Relaxed point defects in Cd2MgZnS4 (I-42m)

Each is one defect in a periodic cell, named by the atoms that it adds and removes. Nearby atoms may have rearranged, and its site needn't be the most stable one. Unless it was free, the lattice is the bulk crystal's, which may come from another functional.

One S vacancy (Cd12Mg6S23Zn6, charge +2), relaxed in r2SCAN:
47
Lattice="2.8477 -8.543 -5.7052 2.8477 8.543 -5.7052 8.543 -2.8477 5.7052" pbc="T T T"
Cd 5.7 -2.915 -8.555
S 4.308 -1.376 -7.076
S 7.068 -4.344 -7.021
S 9.933 -1.353 -6.992
S 4.369 4.256 -6.999
Zn 5.674 -5.714 -5.743
Mg 8.5 -2.892 -5.704
Zn 5.331 -0.36 -5.346
S 7.104 -7.036 -4.425
S 4.361 -4.252 -4.437
S 10.013 -4.306 -4.411
S 7.091 -1.372 -4.379
S 12.716 -1.419 -4.447
S 4.311 1.389 -4.37
S 10.039 1.363 -4.371
S 7.055 4.333 -4.373
S 4.258 7.016 -4.446
Cd 6.001 -8.858 -3.224
Cd 2.546 -5.376 -3.238
Cd 8.601 -5.707 -2.868
Cd 11.328 -2.825 -2.856
Cd 5.699 -2.835 -2.801
Cd 2.797 0.006 -2.828
Cd 8.538 0.027 -2.822
Cd 5.718 2.83 -2.819
Cd 11.428 2.85 -2.794
Cd 8.539 5.717 -2.784
S 7.244 -4.189 -1.354
S 9.927 -7.188 -1.33
S 4.229 -1.443 -1.313
S 9.923 -1.448 -1.312
S 1.44 1.479 -1.307
S 7.19 1.488 -1.299
S 9.919 4.213 -1.316
Zn 8.527 -8.526 -0.056
Mg 11.37 -5.681 -0.072
Zn 2.877 -2.845 -0.047
Zn 8.581 -2.809 0.014
Mg 5.739 0.014 -0.03
Mg 11.373 -0.018 0.002
Zn 8.557 2.849 0.025
Mg 6.069 -5.325 0.354
S 9.927 -4.248 1.308
S 7.132 -1.495 1.315
S 9.927 1.456 1.303
Cd 8.538 -0.015 2.814
Mg 8.534 -2.848 5.668

One S vacancy (Cd12Mg6S23Zn6, charge -2), relaxed in r2SCAN:
47
Lattice="2.8477 -8.543 -5.7052 2.8477 8.543 -5.7052 8.543 -2.8477 5.7052" pbc="T T T"
Cd 5.635 -2.785 -8.581
Cd 8.035 0.428 -8.503
Cd 6.083 2.362 -8.517
S 7.06 -4.277 -7.056
S 9.817 -1.177 -7.125
S 4.498 4.096 -7.094
S 4.339 -1.334 -7.03
Mg 2.885 -2.81 -5.781
Mg 8.524 -2.779 -5.759
Zn 5.703 -5.646 -5.699
Mg 14.213 -2.86 -5.69
Zn 11.341 -0.007 -5.748
Mg 2.888 2.788 -5.746
Zn 5.67 5.627 -5.722
Mg 8.369 2.645 -5.589
Zn 6.498 0.748 -5.386
S 9.972 -4.308 -4.46
S 12.702 -1.389 -4.45
S 4.311 7.037 -4.452
S 7.057 -7.094 -4.437
S 4.26 -4.318 -4.431
S 4.303 1.365 -4.378
S 7.075 -1.445 -4.345
S 10.087 1.378 -4.33
S 7.092 4.373 -4.342
Cd 8.492 -5.7 -2.897
Cd 5.674 -2.931 -2.866
Cd 11.407 -2.901 -2.868
Cd 2.843 0.002 -2.863
Cd 8.561 -0.04 -2.874
Cd 5.661 2.869 -2.879
Cd 11.532 2.751 -2.779
Cd 8.46 5.817 -2.783
S 9.918 -7.154 -1.362
S 9.924 4.223 -1.377
S 4.213 -1.505 -1.33
S 9.889 -1.535 -1.301
S 7.144 1.45 -1.34
S 1.457 1.47 -1.304
S 7.055 -4.37 -1.243
Zn 8.48 -2.934 0
Mg 5.666 -0.018 -0.019
Zn 8.528 2.847 -0.046
S 9.937 1.45 1.234
S 9.919 -4.261 1.314
S 7.149 -1.478 1.307
Cd 8.568 0.006 2.822

One S vacancy (Cd12Mg6S23Zn6, charge -1, atomic moments summing to 0.5 μB), relaxed in r2SCAN:
47
Lattice="2.8477 -8.543 -5.7052 2.8477 8.543 -5.7052 8.543 -2.8477 5.7052" pbc="T T T"
Cd 5.72 -2.802 -8.581
Cd 6.077 2.473 -8.468
Cd 8.048 0.452 -8.348
S 9.86 -1.213 -7.127
S 4.456 4.166 -7.106
S 7.089 -4.297 -7.029
S 4.417 -1.285 -6.999
Zn 5.719 -5.674 -5.678
Mg 14.232 -2.851 -5.701
Mg 2.898 -2.805 -5.743
Mg 8.574 -2.801 -5.745
Zn 5.944 0.161 -5.719
Mg 8.384 2.672 -5.747
Mg 2.889 2.83 -5.742
Zn 5.665 5.672 -5.731
S 7.027 -7.1 -4.363
S 4.294 -4.303 -4.422
S 10.024 -4.297 -4.414
S 7.102 -1.424 -4.359
S 12.769 -1.347 -4.415
S 4.34 1.371 -4.409
S 9.981 1.368 -4.404
S 7.069 4.282 -4.424
S 4.356 7.116 -4.391
Cd 8.516 -5.696 -2.891
Cd 5.686 -2.896 -2.856
Cd 11.429 -2.831 -2.861
Cd 2.85 0.011 -2.87
Cd 5.688 2.84 -2.852
Cd 8.541 -0.019 -2.832
Cd 11.457 2.762 -2.844
Cd 8.448 5.755 -2.841
S 9.925 4.23 -1.376
S 9.938 -7.134 -1.336
S 7.087 -4.328 -1.271
S 4.223 -1.479 -1.327
S 9.904 -1.511 -1.291
S 1.479 1.48 -1.311
S 7.148 1.453 -1.29
Zn 8.513 -8.551 -0.042
Zn 8.488 -2.915 0.007
Mg 5.646 -0.005 0.031
Zn 8.559 2.856 -0.024
S 9.925 -4.251 1.307
S 7.148 -1.479 1.315
S 9.957 1.47 1.281
Cd 8.559 0.005 2.838

One interstitial S atom (Cd12Mg6S25Zn6, charge -2), loosely relaxed in r2SCAN:
49
Lattice="2.8477 -8.543 -5.7052 2.8477 8.543 -5.7052 8.543 -2.8477 5.7052" pbc="T T T"
Cd 5.448 -2.852 -8.729
S 6.866 -4.282 -7.156
S 9.845 -1.377 -7.064
S 4.435 4.284 -7.115
S 7.168 1.511 -7.022
S 4.625 -1.139 -6.786
Mg 8.196 -2.705 -5.877
Mg 3.088 2.608 -5.926
Zn 5.664 -5.722 -5.764
Zn 5.688 5.681 -5.704
Zn 11.172 -0.178 -5.528
Zn 5.893 0.184 -5.533
S 9.667 -4.127 -4.74
S 4.289 -4.294 -4.503
S 7.064 -7.053 -4.424
S 7.101 4.35 -4.361
S 4.273 7.072 -4.434
S 12.705 -1.52 -4.319
S 4.419 1.449 -4.262
S 7.122 -1.294 -4.221
S 9.913 1.359 -4.243
Cd 2.885 -5.738 -2.992
Cd 5.642 -8.488 -2.917
Cd 8.695 -5.726 -2.871
Cd 11.361 -3.162 -2.913
Cd 5.679 -2.899 -2.893
Cd 2.837 -0.012 -2.921
S 11.39 -5.751 -2.818
Cd 11.408 2.845 -2.826
Cd 8.545 5.744 -2.772
Cd 5.74 2.953 -2.722
Cd 8.587 -0.022 -2.602
S 10.009 -1.667 -1.363
S 1.422 1.455 -1.375
S 7.197 -4.244 -1.337
S 4.212 -1.49 -1.336
S 9.895 4.202 -1.29
S 7.118 1.468 -1.21
S 9.643 -7.452 -1.089
Mg 11.407 -5.701 -0.325
Mg 5.766 -5.652 0.048
Zn 8.558 -2.881 0.012
Mg 5.656 -0.04 0.021
Zn 8.494 2.833 0.209
S 10.135 1.173 0.878
S 9.954 -4.307 1.258
S 7.169 -1.481 1.321
Cd 8.563 0.154 2.786
Mg 8.502 -2.841 5.668

One interstitial S atom (Cd12Mg6S25Zn6, charge -1, atomic moments summing to 0.7 μB), relaxed in r2SCAN:
49
Lattice="2.8477 -8.543 -5.7052 2.8477 8.543 -5.7052 8.543 -2.8477 5.7052" pbc="T T T"
Cd 5.52 -2.829 -8.67
Cd 5.678 2.776 -8.644
S 6.902 -4.321 -7.135
S 9.832 -1.474 -7.092
S 4.375 4.291 -7.095
S 7.196 1.503 -7.044
S 4.646 -1.124 -6.81
Mg 2.956 2.727 -5.861
Mg 8.304 -2.851 -5.821
Zn 5.663 -5.732 -5.749
Zn 11.136 -0.258 -5.606
Zn 5.951 0.231 -5.552
S 9.825 -4.272 -4.656
S 4.267 7.068 -4.454
S 7.072 -7.064 -4.421
S 4.311 -4.342 -4.413
S 12.7 -1.515 -4.361
S 7.096 4.344 -4.419
S 7.118 -1.355 -4.304
S 9.946 1.332 -4.327
S 4.37 1.444 -4.345
Cd 5.654 -8.528 -2.927
Cd 11.382 -3.092 -2.868
Cd 5.688 -2.876 -2.864
Cd 2.853 0.026 -2.888
Cd 11.394 2.82 -2.871
Cd 8.673 -5.752 -2.847
Cd 5.708 2.947 -2.825
Cd 8.578 -0.046 -2.719
S 11.466 -5.676 -2.333
S 9.984 -1.608 -1.353
S 1.417 1.474 -1.366
S 9.896 4.219 -1.377
S 7.225 -4.227 -1.349
S 4.212 -1.473 -1.342
S 7.105 1.454 -1.341
S 9.62 -7.478 -1.147
Mg 11.382 -5.723 -0.01
Mg 5.786 -5.642 0.015
Zn 2.832 -2.855 -0.026
Zn 8.546 -2.852 0.005
Mg 5.667 -0.009 -0.015
Zn 8.497 2.836 -0.039
S 9.993 1.329 0.983
S 9.93 -4.242 1.308
S 7.179 -1.433 1.293
Cd 5.703 -2.794 2.833
Cd 8.536 0.157 2.832
Mg 8.497 -2.854 5.641

One interstitial Cd atom (Cd13Mg6S24Zn6, charge +2), relaxed in r2SCAN:
49
Lattice="2.8477 -8.543 -5.7052 2.8477 8.543 -5.7052 8.543 -2.8477 5.7052" pbc="T T T"
Cd 8.513 0.009 -8.552
Cd 5.816 -2.751 -8.416
S 7.104 -4.352 -6.994
S 4.292 -1.368 -6.996
S 9.978 -1.355 -6.993
S 7.064 1.381 -7.014
S 4.357 4.328 -7.048
Mg 2.874 -8.538 -5.684
Zn 5.684 -5.686 -5.682
Mg 8.542 -2.851 -5.701
Zn 5.711 0.001 -5.727
Zn 11.383 -0.004 -5.711
Mg 3.041 2.833 -5.728
S 7.035 -7.051 -4.362
S 4.31 -4.307 -4.421
S 9.991 -4.313 -4.38
S 7.032 -1.425 -4.428
S 12.798 -1.346 -4.424
S 4.339 1.33 -4.379
S 10.041 1.422 -4.422
S 7.101 4.335 -4.418
S 4.317 7.055 -4.389
Cd 8.533 0 -3.087
Cd 11.529 -2.921 -2.98
Cd 5.609 2.948 -2.976
Cd 2.888 -5.689 -2.871
Cd 8.527 -5.702 -2.855
Cd 5.662 -2.861 -2.868
Cd 2.841 -0.013 -2.859
Cd 8.421 5.623 -2.73
S 9.979 -1.507 -1.373
S 7.108 1.505 -1.351
S 9.888 -7.128 -1.289
S 7.132 -4.236 -1.347
S 4.195 -1.496 -1.341
S 1.514 1.437 -1.283
S 9.966 4.246 -1.321
Mg 5.69 -5.701 -0.026
Mg 11.38 -5.694 0.014
Zn 8.528 -3.016 -0.019
Zn 2.841 -2.847 -0.008
Mg 5.492 -0.001 0.002
Cd 8.549 -0.003 0.005
Zn 8.552 3.004 -0.011
S 9.925 -4.231 1.322
S 7.094 -1.502 1.355
S 10.002 1.503 1.353
Cd 8.562 -5.703 2.856
Cd 8.551 0.003 3.076

One interstitial Cd atom (Cd13Mg6S24Zn6, charge +1, atomic moments summing to 0.6 μB), relaxed in r2SCAN:
49
Lattice="2.8477 -8.543 -5.7052 2.8477 8.543 -5.7052 8.543 -2.8477 5.7052" pbc="T T T"
Cd 8.543 0.012 -8.542
Cd 5.838 -2.74 -8.427
S 4.344 4.333 -7.053
S 7.098 -4.328 -6.962
S 4.316 -1.377 -6.981
S 9.971 -1.366 -6.967
S 7.069 1.381 -7.017
Zn 5.681 -5.682 -5.682
Mg 8.544 -2.854 -5.672
Mg 2.843 -2.845 -5.696
Zn 5.71 0.002 -5.721
Zn 11.387 -0.006 -5.707
Mg 2.985 2.843 -5.745
S 7.048 -7.051 -4.367
S 4.306 -4.305 -4.404
S 10.012 -4.332 -4.392
S 7.048 -1.402 -4.409
S 12.818 -1.356 -4.442
S 4.311 1.347 -4.415
S 10.025 1.408 -4.42
S 7.067 4.331 -4.442
S 4.352 7.089 -4.398
Cd 11.549 -2.937 -2.978
Cd 8.538 0.004 -2.997
Cd 5.572 2.959 -2.976
Cd 2.874 -5.695 -2.866
Cd 8.545 -5.699 -2.856
Cd 5.674 -2.849 -2.865
Cd 2.835 0.007 -2.877
Cd 11.387 2.842 -2.855
Cd 8.399 5.591 -2.723
S 10.03 -1.574 -1.414
S 4.2 -1.471 -1.354
S 7.048 1.564 -1.395
S 9.901 -7.14 -1.293
S 7.137 -4.241 -1.343
S 1.505 1.455 -1.297
S 9.954 4.221 -1.294
Mg 5.682 -5.697 -0.017
Zn 8.524 -2.978 -0.014
Zn 2.843 -2.832 -0.025
Mg 0.037 -0.002 0.004
Mg 5.536 0.004 -0.002
Cd 8.541 -0.012 0.003
Zn 8.558 2.933 0.006
S 9.916 -4.237 1.317
S 7.031 -1.569 1.395
S 10.063 1.547 1.4
Cd 8.543 0 2.993

S in place of one Mg atom (Cd12Mg5S25Zn6, charge +2), loosely relaxed in r2SCAN:
48
Lattice="2.8477 -8.543 -5.7052 2.8477 8.543 -5.7052 8.543 -2.8477 5.7052" pbc="T T T"
Cd 8.491 0.002 -8.567
Cd 5.671 2.814 -8.579
Cd 5.699 -2.818 -8.538
S 7.054 -4.341 -7.028
S 9.978 -1.36 -7.021
S 4.326 -1.341 -7.045
S 7.049 1.381 -7.032
S 4.332 4.281 -6.988
Mg 8.521 -2.843 -5.719
Zn 5.681 0.015 -5.694
Mg 2.846 2.813 -5.691
Zn 5.859 -5.516 -5.46
S 7.078 -7.114 -4.4
S 4.267 -4.301 -4.397
S 10.009 -4.29 -4.399
S 7.073 -1.365 -4.412
S 12.605 -1.237 -4.428
S 4.442 6.919 -4.428
S 4.299 1.377 -4.339
S 9.969 1.463 -4.344
S 7.143 4.283 -4.325
Cd 8.537 -5.681 -2.87
Cd 5.713 -2.832 -2.883
Cd 11.386 -2.82 -2.859
Cd 2.905 -0.167 -2.941
Cd 8.548 -0.017 -2.867
Cd 5.715 2.829 -2.832
S 7.148 -4.233 -1.352
S 9.904 -7.153 -1.328
S 4.252 -1.477 -1.314
S 9.928 -1.457 -1.324
S 7.242 1.513 -1.301
S 1.169 1.132 -1.205
S 10.147 4.415 -1.206
Mg 11.407 -5.681 -0.076
Zn 8.546 -2.864 -0.087
Mg 5.724 0.027 -0.058
Zn 8.419 -8.424 -0.028
Mg 5.687 -5.686 -0.035
Zn 2.973 -2.963 -0.035
S 11.372 5.651 -0.023
Zn 8.478 2.739 0.213
S 9.912 -4.24 1.24
S 7.165 -1.487 1.238
S 9.948 1.416 1.391
Cd 8.693 -5.755 2.805
Cd 5.667 -2.712 2.815
Cd 8.387 0.008 2.804

S in place of one Mg atom (Cd12Mg5S25Zn6, charge +4), relaxed in r2SCAN:
48
Lattice="2.8477 -8.543 -5.7052 2.8477 8.543 -5.7052 8.543 -2.8477 5.7052" pbc="T T T"
Cd 5.515 -2.876 -8.448
S 7.064 -4.283 -7.066
S 9.942 -1.342 -7.097
S 4.316 4.221 -7.029
S 4.321 -1.332 -6.945
S 7.062 1.379 -6.915
S 14.211 -2.855 -5.709
Mg 8.508 -2.808 -5.727
Mg 2.856 2.756 -5.684
Zn 5.679 0.013 -5.59
Mg 8.576 2.857 -5.636
Zn 5.909 -5.444 -5.464
S 12.999 -1.645 -4.603
S 4.004 7.332 -4.572
S 7.094 -7.083 -4.431
S 4.277 -4.303 -4.382
S 10.006 -4.286 -4.442
S 7.073 -1.387 -4.381
S 4.286 1.374 -4.291
S 10.047 1.383 -4.323
S 7.095 4.315 -4.309
Cd 8.536 -5.647 -2.87
Cd 2.887 -0.165 -2.915
Cd 8.55 -0.056 -2.861
Cd 5.652 -8.361 -2.846
Cd 2.984 -5.731 -2.812
Cd 11.334 -2.99 -2.791
Cd 5.725 -2.832 -2.842
Cd 5.695 2.825 -2.816
S 9.966 -1.485 -1.361
S 9.942 -7.143 -1.342
S 7.142 -4.255 -1.319
S 4.222 -1.475 -1.283
S 7.241 1.496 -1.342
S 1.199 1.186 -1.122
S 10.156 4.477 -1.144
Zn 8.283 -8.275 -0.288
Zn 3.104 -3.152 -0.257
Zn 8.555 -2.866 -0.104
Mg 5.74 0.026 -0.068
Mg 11.377 -5.672 0.003
Zn 8.386 2.632 0.258
S 7.201 -1.468 1.212
S 9.89 -4.212 1.271
S 9.955 1.393 1.365
Cd 5.673 -2.656 2.745
Cd 8.712 -5.74 2.809
Cd 8.416 -0.024 2.812

S in place of one Mg atom (Cd12Mg5S25Zn6, charge -2), relaxed in r2SCAN:
48
Lattice="2.8477 -8.543 -5.7052 2.8477 8.543 -5.7052 8.543 -2.8477 5.7052" pbc="T T T"
Cd 8.438 -0.064 -8.725
Cd 5.779 -2.874 -8.633
Cd 5.804 2.69 -8.563
S 9.988 -1.359 -7.168
S 7.158 -4.336 -7.041
S 7.17 1.296 -6.955
S 4.401 4.246 -7.018
S 4.395 -1.583 -6.881
Zn 5.71 -5.744 -5.827
Mg 8.627 -2.831 -5.764
Zn 5.748 -0.076 -5.694
Mg 2.903 2.79 -5.742
Zn 5.637 5.697 -5.671
S 10.068 -4.324 -4.467
S 4.244 7.058 -4.501
S 7.088 -7.105 -4.45
S 4.345 -4.404 -4.393
S 7.157 -1.437 -4.381
S 4.354 1.31 -4.402
S 9.867 1.564 -4.437
S 7.057 4.354 -4.37
S 13.44 -2.155 -4.297
S 11.971 -0.592 -4.07
Cd 8.524 -5.645 -2.982
Cd 5.673 -2.856 -2.891
Cd 8.701 -0.063 -2.883
Cd 5.755 2.78 -2.868
Cd 11.548 -3.084 -2.814
Cd 2.793 0.025 -2.815
Cd 11.386 2.804 -2.78
Cd 8.654 5.595 -2.799
S 9.918 -7.113 -1.465
S 7.173 -4.226 -1.358
S 9.995 -1.599 -1.311
S 4.227 -1.499 -1.338
S 7.204 1.356 -1.344
S 1.465 1.451 -1.302
S 9.971 4.182 -1.289
Zn 8.317 -8.307 -0.284
Zn 8.61 2.803 -0.104
Mg 5.608 -5.583 -0.046
Zn 8.573 -2.895 0.015
Mg 5.705 -0.061 -0.02
Mg 11.353 -5.822 0.054
S 9.935 -4.295 1.327
S 7.176 -1.511 1.296
S 9.956 1.405 1.267
Cd 8.624 -0.076 2.844

S in place of one Mg atom (Cd12Mg5S25Zn6, charge +3, atomic moments summing to 0.7 μB), loosely relaxed in r2SCAN:
48
Lattice="2.8477 -8.543 -5.7052 2.8477 8.543 -5.7052 8.543 -2.8477 5.7052" pbc="T T T"
Cd 5.515 -2.881 -8.47
S 7.04 -4.3 -7.067
S 9.967 -1.384 -7.112
S 4.31 -1.326 -6.969
S 4.291 4.25 -7.034
S 7.058 1.393 -6.896
S 2.918 -8.372 -5.653
Mg 2.84 -2.812 -5.674
Mg 8.512 -2.829 -5.736
Mg 2.852 2.779 -5.679
Zn 5.667 0.005 -5.598
Mg 8.613 2.818 -5.635
Zn 5.795 -5.545 -5.54
S 10.027 -4.282 -4.456
S 13.025 -1.472 -4.542
S 4.045 7.506 -4.492
S 7.117 -7.04 -4.391
S 4.308 -4.262 -4.351
S 7.074 -1.395 -4.395
S 10.068 1.27 -4.387
S 7.059 4.246 -4.354
S 4.248 1.344 -4.297
Cd 8.575 -5.609 -2.862
Cd 8.529 -0.05 -2.854
Cd 5.713 -8.331 -2.782
Cd 2.986 -5.681 -2.782
Cd 11.349 -2.942 -2.833
Cd 5.753 -2.82 -2.814
Cd 2.831 -0.123 -2.835
Cd 5.667 2.784 -2.815
S 9.73 4.02 -1.485
S 9.964 -1.476 -1.356
S 9.964 -7.126 -1.343
S 7.169 -4.24 -1.282
S 4.222 -1.474 -1.259
S 7.17 1.43 -1.32
S 1.383 1.429 -1.086
Zn 8.419 -8.418 -0.269
Zn 3.108 -3.177 -0.277
Zn 8.578 -2.844 -0.049
Mg 5.72 -0.01 0.03
Zn 8.492 2.759 0.047
S 9.892 -4.223 1.319
S 7.198 -1.494 1.289
S 9.941 1.43 1.322
Cd 8.586 -5.752 2.793
Cd 5.676 -2.814 2.767
Cd 8.465 0.009 2.807

S in place of one Mg atom (Cd12Mg5S25Zn6, charge +1, atomic moments summing to 0.7 μB), relaxed in r2SCAN:
48
Lattice="2.8477 -8.543 -5.7052 2.8477 8.543 -5.7052 8.543 -2.8477 5.7052" pbc="T T T"
Cd 5.711 -2.814 -8.512
Cd 8.523 -0.009 -8.477
Cd 5.679 2.83 -8.485
S 7.054 -4.366 -6.993
S 4.327 -1.364 -6.992
S 10.028 -1.376 -6.954
S 7.072 1.386 -6.968
S 4.33 4.335 -6.945
Mg 8.533 -2.855 -5.706
Zn 5.694 0.008 -5.669
Zn 11.362 0.044 -5.657
Zn 5.751 5.667 -5.648
Zn 5.867 -5.53 -5.429
S 7.077 -7.125 -4.369
S 4.269 -4.327 -4.368
S 10.024 -4.292 -4.377
S 7.078 -1.387 -4.386
S 4.3 1.39 -4.356
S 9.978 1.423 -4.369
S 7.129 4.279 -4.361
S 12.645 -1.229 -4.266
S 4.479 6.934 -4.242
Cd 2.883 -0.155 -2.973
Cd 8.557 -5.698 -2.853
Cd 5.686 -2.833 -2.855
Cd 8.564 -0.02 -2.859
Cd 5.708 2.854 -2.851
Cd 11.404 -2.821 -2.814
S 1.188 1.185 -1.473
S 10.066 4.372 -1.466
S 7.152 -4.237 -1.351
S 9.912 -7.187 -1.328
S 4.213 -1.469 -1.318
S 9.908 -1.462 -1.286
S 7.232 1.526 -1.317
Mg 11.41 -5.728 -0.07
Mg 5.685 0.047 -0.091
Mg 5.71 -5.685 -0.008
Zn 8.521 -2.867 -0.049
Mg 11.386 -0.008 0.005
Zn 8.493 2.788 0.159
S 9.914 -4.278 1.208
S 7.114 -1.458 1.198
S 9.95 1.469 1.355
Cd 8.395 0.031 2.739
Cd 8.687 -5.795 2.778
Cd 5.608 -2.695 2.772
S 8.495 -2.903 5.326

S in place of one Mg atom (Cd12Mg5S25Zn6, charge -1, atomic moments summing to 0.7 μB), loosely relaxed in r2SCAN:
48
Lattice="2.8477 -8.543 -5.7052 2.8477 8.543 -5.7052 8.543 -2.8477 5.7052" pbc="T T T"
Cd 5.75 -2.865 -8.64
S 10.011 -1.328 -7.053
S 7.09 1.36 -7.061
S 7.129 -4.307 -7.041
S 4.377 -1.47 -6.968
S 4.31 4.315 -7.002
Zn 5.729 -5.745 -5.818
Mg 2.854 -2.887 -5.679
Mg 8.575 -2.827 -5.747
Zn 5.717 -0.004 -5.719
Zn 5.732 5.665 -5.695
S 13.475 -2.678 -4.789
S 4.356 6.989 -4.456
S 7.088 -7.104 -4.427
S 4.362 -4.349 -4.421
S 9.984 -4.349 -4.446
S 7.12 -1.375 -4.415
S 4.338 1.364 -4.421
S 9.976 1.471 -4.373
S 7.112 4.298 -4.385
S 12.364 -1.007 -4.125
Cd 5.637 -8.598 -2.971
Cd 8.517 -5.709 -2.902
Cd 5.726 -2.849 -2.895
Cd 5.717 2.826 -2.869
Cd 2.917 -5.61 -2.813
Cd 11.392 -3.069 -2.811
Cd 2.838 0.04 -2.822
Cd 8.607 -0.033 -2.85
Cd 8.581 5.68 -2.815
S 9.952 -7.134 -1.377
S 4.25 -1.511 -1.353
S 7.167 -4.243 -1.33
S 9.935 -1.537 -1.308
S 7.147 1.392 -1.336
S 1.507 1.452 -1.307
S 9.861 4.193 -1.284
Zn 8.431 -8.351 -0.13
Zn 8.53 2.788 -0.052
Mg 5.673 -5.685 -0.028
Zn 8.54 -2.872 0.012
Mg 5.688 -0.058 -0.008
Mg 11.385 -0.03 -0.013
S 9.944 -4.246 1.314
S 7.169 -1.489 1.317
S 9.909 1.434 1.288
Cd 8.545 -5.615 2.92
Cd 8.63 -0.08 2.878

S in place of one Cd atom (Cd11Mg6S25Zn6, charge +4), loosely relaxed in r2SCAN:
48
Lattice="2.8477 -8.543 -5.7052 2.8477 8.543 -5.7052 8.543 -2.8477 5.7052" pbc="T T T"
S 5.644 2.829 -8.567
Cd 5.701 -2.975 -8.533
S 4.511 4.04 -7.411
S 6.803 1.631 -7.343
S 9.943 -1.354 -7.019
S 7.083 -4.32 -6.937
S 4.282 -1.6 -6.923
Zn 5.949 -5.987 -5.904
Mg 8.56 -2.858 -5.654
Zn 5.366 -0.279 -5.436
S 9.81 1.415 -4.484
S 10.175 -4.23 -4.435
S 7.019 -1.43 -4.386
S 4.328 1.402 -4.355
S 4.291 7.013 -4.357
S 7.163 -7.076 -4.339
S 7.073 4.339 -4.326
S 4.059 -4.591 -4.023
S 13.016 -1.208 -4.045
Cd 5.729 -8.569 -2.968
Cd 8.685 -5.6 -2.938
Cd 2.775 0.046 -2.851
Cd 8.464 -0.003 -2.849
Cd 5.715 2.855 -2.782
Cd 5.772 -2.77 -2.658
Cd 11.363 -2.985 -2.636
S 9.935 -7.208 -1.395
S 9.881 -1.472 -1.362
S 7.227 -4.271 -1.345
S 4.228 -1.362 -1.313
S 1.431 1.531 -1.314
S 7.213 1.506 -1.293
S 10.005 4.261 -1.276
Zn 8.243 -8.219 -0.309
Mg 5.622 -5.525 -0.065
Zn 8.534 -2.841 -0.019
Mg 11.384 -0.144 -0.042
Mg 0.138 -0.02 -0.009
Mg 5.789 0.031 0.013
Zn 8.624 2.839 -0.019
Mg 11.225 -5.801 0.06
Zn 3.158 -2.568 0.269
S 10.04 1.447 1.207
S 9.922 -4.207 1.301
S 7.167 -1.505 1.299
Cd 8.321 -5.549 2.621
Cd 8.586 0.015 2.705
Cd 5.747 -2.811 2.913

S in place of one Cd atom (Cd11Mg6S25Zn6, charge +2), loosely relaxed in r2SCAN:
48
Lattice="2.8477 -8.543 -5.7052 2.8477 8.543 -5.7052 8.543 -2.8477 5.7052" pbc="T T T"
Cd 5.675 -2.903 -8.539
Cd 8.54 -0.023 -8.458
S 4.483 4.135 -7.463
S 4.325 -1.426 -6.987
S 10.053 -1.427 -6.968
S 7.025 -4.319 -6.928
S 7.102 1.284 -6.897
Zn 5.78 -5.877 -5.78
Mg 2.926 -8.531 -5.681
Mg 8.562 -2.873 -5.654
Zn 5.704 -0.058 -5.652
Mg 8.512 2.816 -5.685
S 10.106 -4.308 -4.402
S 12.785 -1.205 -4.363
S 4.344 1.388 -4.393
S 9.968 1.353 -4.37
S 4.319 7.048 -4.352
S 7.056 -7.1 -4.332
S 7.005 -1.503 -4.344
S 7.081 4.304 -4.339
S 4.011 -4.388 -4.242
S 2.763 -5.611 -3.006
Cd 8.561 -5.641 -2.899
Cd 8.457 -0.03 -2.872
Cd 2.82 0.06 -2.884
Cd 11.413 -2.872 -2.796
Cd 5.653 2.864 -2.797
Cd 5.676 -2.864 -2.714
S 9.92 -7.162 -1.381
S 9.892 -1.483 -1.367
S 7.15 -4.28 -1.29
S 4.211 -1.389 -1.317
S 1.424 1.504 -1.33
S 7.175 1.496 -1.309
S 10.009 4.235 -1.273
Zn 8.472 -8.428 -0.081
Mg 11.251 -5.628 -0.064
Mg 11.414 -0.129 -0.07
Zn 8.497 -2.823 -0.036
Mg 5.717 0.051 0.017
Zn 8.596 2.825 -0.021
Zn 3.111 -2.628 0.239
S 10.035 1.435 1.211
S 9.899 -4.157 1.288
S 7.147 -1.463 1.295
Cd 8.449 -5.597 2.709
Cd 8.562 0.041 2.751
Cd 5.757 -2.852 2.884

S in place of one Cd atom (Cd11Mg6S25Zn6, charge +3, atomic moments summing to 0.7 μB), relaxed in r2SCAN:
48
Lattice="2.8477 -8.543 -5.7052 2.8477 8.543 -5.7052 8.543 -2.8477 5.7052" pbc="T T T"
Cd 5.679 -2.938 -8.532
Cd 8.616 -0.05 -8.494
S 4.417 4.076 -7.512
S 4.321 -1.463 -6.972
S 7.041 -4.322 -6.919
S 10.071 -1.414 -6.936
S 7.143 1.227 -6.856
Zn 5.854 -5.943 -5.834
Mg 8.562 -2.872 -5.645
Zn 5.619 -0.075 -5.624
S 10.132 -4.29 -4.419
S 6.996 -1.474 -4.366
S 4.328 1.406 -4.386
S 9.9 1.365 -4.426
S 7.095 -7.108 -4.333
S 12.842 -1.149 -4.276
S 7.074 4.339 -4.318
S 4.322 7.054 -4.309
S 3.951 -4.478 -4.182
S 2.69 -5.657 -3.018
Cd 8.595 -5.627 -2.926
Cd 8.447 -0.024 -2.863
Cd 2.795 0.052 -2.899
Cd 5.662 2.867 -2.793
Cd 11.369 -2.928 -2.733
Cd 5.662 -2.836 -2.723
S 9.929 -7.159 -1.4
S 9.875 -1.48 -1.372
S 7.158 -4.261 -1.347
S 4.205 -1.371 -1.326
S 1.43 1.509 -1.337
S 7.186 1.507 -1.311
S 10.032 4.24 -1.263
Zn 8.46 -8.361 -0.112
Mg 11.382 -0.134 -0.062
Mg 11.236 -5.658 -0.041
Mg 5.667 -5.608 0.015
Zn 8.485 -2.825 -0.047
Mg 0.134 -0.012 0.01
Mg 5.746 0.045 0.002
Zn 8.612 2.828 -0.031
Zn 3.162 -2.543 0.299
S 10.033 1.443 1.211
S 9.883 -4.166 1.273
S 7.15 -1.473 1.292
Cd 8.405 -5.591 2.673
Cd 8.567 0.035 2.732
Cd 5.785 -2.843 2.907
